Relaxed structures: Fm-3m LaTe(100) on Aem2 Ta3S2(010)

6 cells of LaTe(100) on 3 of Ta3S2(010), with [011] along [101]; the film is strained by +3.8% and −3.2% in the plane and +0.2% along its normal. The learned potential PET-MAD placed the film on the substrate, for up to three pairs of terminations. DFT then relaxed up to 6 Å on each side of the interface, with the rest of the substrate held and the rest of the film rigid, and the same atoms of each slab alone.

The interface (24 La, 48 S, 72 Ta and 24 Te atoms), relaxed in r2SCAN+rVV10:
168
Lattice="5.6194 7.4763 0 -11.2388 7.4763 0 0 0 43.2" pbc="T T F"
S -5.023 6.31 7.308
S 0.596 6.31 7.308
S -7.83 8.636 7.309
S -2.211 8.636 7.309
S 3.409 8.636 7.309
S -5.023 13.786 7.308
S 0.696 3.051 8.595
S -2.116 4.421 8.593
Ta -7.041 6.739 8.622
Ta -1.421 6.739 8.622
Ta 4.198 6.739 8.622
Ta -9.85 8.211 8.621
Ta -4.231 8.211 8.621
Ta 1.389 8.211 8.621
S -4.923 10.528 8.595
S 0.696 10.528 8.595
S -7.735 11.898 8.593
S -2.116 11.898 8.593
Ta -1.424 2.107 9.528
Ta -4.231 5.37 9.528
Ta 1.388 5.369 9.528
Ta -7.043 9.583 9.528
Ta -1.424 9.583 9.528
Ta -4.231 12.846 9.528
Ta 1.304 2.588 10.951
Ta -7.127 4.886 10.951
Ta -1.508 4.886 10.951
Ta -5.67 7.438 10.998
Ta -0.05 7.438 10.998
Ta 5.569 7.438 10.998
Ta -8.479 7.513 11.001
Ta -2.86 7.513 11.001
Ta 2.759 7.513 11.001
Ta -4.316 10.064 10.951
Ta 1.303 10.064 10.951
Ta -7.127 12.363 10.951
Ta -1.373 2.099 12.396
Ta -4.182 5.378 12.396
Ta 1.437 5.377 12.396
Ta -6.992 9.575 12.396
Ta -1.373 9.575 12.396
Ta -4.182 12.854 12.396
S 0.707 3.11 13.268
S -2.103 4.367 13.268
S -4.912 10.586 13.268
S 0.707 10.586 13.268
S -7.722 11.843 13.268
S -2.103 11.843 13.268
Ta -7.031 6.694 13.41
Ta -1.412 6.694 13.41
Ta 4.208 6.694 13.41
Ta -9.841 8.258 13.41
Ta -4.221 8.258 13.41
Ta 1.398 8.258 13.41
S -4.923 6.187 14.571
S 0.696 6.187 14.571
S -7.733 8.766 14.571
S -2.114 8.766 14.571
S 3.506 8.766 14.571
S -4.923 13.663 14.571
S 0.696 1.29 15.965
S -7.733 6.187 15.965
S -2.114 6.187 15.965
S 3.506 6.187 15.965
S -4.923 8.766 15.965
S 0.696 8.766 15.965
Ta -9.841 6.694 17.126
Ta -4.221 6.694 17.126
Ta 1.398 6.694 17.126
Ta -7.031 8.258 17.126
Ta -1.411 8.258 17.126
Ta 4.208 8.258 17.126
S -2.103 3.11 17.268
S -4.912 4.367 17.268
S 0.707 4.367 17.268
S -7.722 10.586 17.268
S -2.103 10.586 17.268
S -4.912 11.843 17.268
Ta 1.437 2.099 18.14
Ta -6.992 5.378 18.14
Ta -1.372 5.378 18.14
Ta -4.182 9.575 18.14
Ta 1.437 9.575 18.14
Ta -6.992 12.854 18.14
Ta -0.009 0.032 19.532
Ta -8.444 7.442 19.527
Ta 2.801 7.443 19.543
Ta -5.632 7.512 19.536
Ta -0.015 7.518 19.543
Ta -1.514 2.617 19.602
Ta -4.31 4.86 19.607
Ta 1.292 4.882 19.604
Ta -2.827 7.435 19.554
Ta -7.132 10.083 19.594
Ta -1.513 10.102 19.609
Ta -4.31 12.33 19.608
Ta 1.405 2.137 20.995
Ta -7.027 5.378 21.005
Ta -1.385 5.383 21.045
Ta -4.237 9.583 21.027
Ta 1.412 9.623 20.991
Ta -7.03 12.827 21.017
Ta -9.856 6.714 21.882
Ta 1.437 6.736 21.907
Ta -4.17 6.753 21.913
Ta -7.059 8.223 21.898
Ta 4.266 8.223 21.876
Ta -1.341 8.253 21.9
S -2.091 3.078 21.983
S -4.952 4.424 22
S 0.699 4.425 22.009
S -7.755 10.544 21.977
S -2.119 10.569 21.974
S -4.957 11.869 22.02
S 0.659 1.186 23.224
S 0.699 8.742 23.212
S -7.86 6.262 23.254
S 3.457 6.327 23.253
S -2.124 6.383 23.31
S -5.068 8.647 23.277
La -3.229 4.032 24.329
La -3.453 10.815 24.383
La -6.264 7.053 25.425
La -0.373 7.939 25.602
La 3.269 5.519 25.931
Te -0.547 11.286 25.934
La 0.506 1.637 25.991
Te 0.001 4.773 25.974
Te -7.57 9.88 26.003
Te 2.878 8.724 26.135
Te -4.705 13.39 26.07
Te -3.419 8.012 26.268
Te -6.872 6.811 29.058
Te -0.308 8.058 29.142
Te -3.161 4.327 29.212
La 0.075 4.915 29.246
Te 3.373 5.557 29.224
La -7.333 9.919 29.248
La -0.789 11.179 29.219
Te 0.619 1.804 29.253
La -3.582 7.446 29.316
La 2.957 8.703 29.304
Te -4.068 10.551 29.291
La -4.565 13.621 29.264
Te 0.137 4.948 32.411
Te -3.61 7.441 32.411
Te 2.947 8.687 32.411
Te -7.356 9.933 32.411
Te -0.8 11.179 32.411
Te -4.546 13.671 32.411
La 0.603 1.833 32.562
La -3.143 4.325 32.562
La 3.413 5.571 32.562
La -6.889 6.817 32.562
La -0.333 8.063 32.562
La -4.08 10.555 32.562
La 0.125 4.942 35.483
La -3.621 7.434 35.483
La 2.935 8.68 35.483
La -7.367 9.926 35.483
La -0.811 11.172 35.483
La -4.557 13.664 35.483
Te 0.598 1.827 35.9
Te -3.148 4.32 35.9
Te 3.408 5.566 35.9
Te -6.894 6.812 35.9
Te -0.338 8.058 35.9
Te -4.085 10.55 35.9

The strained slab of Fm-3m LaTe(100) alone (24 La and 24 Te atoms), relaxed in r2SCAN+rVV10:
48
Lattice="5.6194 7.4763 0 -11.2388 7.4763 0 0 0 24" pbc="T T F"
Te 0.161 4.967 6.973
Te -3.586 7.459 6.973
Te 2.97 8.705 6.973
Te -7.332 9.951 6.973
Te -0.776 11.197 6.973
Te -4.522 13.689 6.973
La 0.626 1.851 7.414
La -3.12 4.343 7.414
La 3.436 5.589 7.414
La -6.867 6.835 7.414
La -0.311 8.082 7.414
La -4.057 10.574 7.414
La 0.163 4.968 10.291
La -3.583 7.46 10.291
La 2.973 8.706 10.291
La -7.329 9.952 10.291
La -0.773 11.198 10.291
La -4.519 13.691 10.291
Te 0.634 1.854 10.509
Te -3.113 4.346 10.509
Te 3.443 5.592 10.509
Te -6.859 6.838 10.509
Te -0.303 8.084 10.509
Te -4.049 10.576 10.509
Te 0.161 4.973 13.539
Te -3.586 7.466 13.539
Te 2.97 8.712 13.539
Te -7.332 9.958 13.539
Te -0.776 11.204 13.539
Te -4.522 13.696 13.539
La 0.627 1.858 13.69
La -3.119 4.35 13.69
La 3.437 5.596 13.69
La -6.865 6.842 13.69
La -0.309 8.088 13.69
La -4.056 10.58 13.69
La 0.149 4.967 16.611
La -3.597 7.459 16.611
La 2.959 8.705 16.611
La -7.343 9.951 16.611
La -0.787 11.197 16.611
La -4.533 13.689 16.611
Te 0.622 1.853 17.027
Te -3.124 4.345 17.027
Te 3.432 5.591 17.027
Te -6.87 6.837 17.027
Te -0.314 8.083 17.027
Te -4.061 10.575 17.027
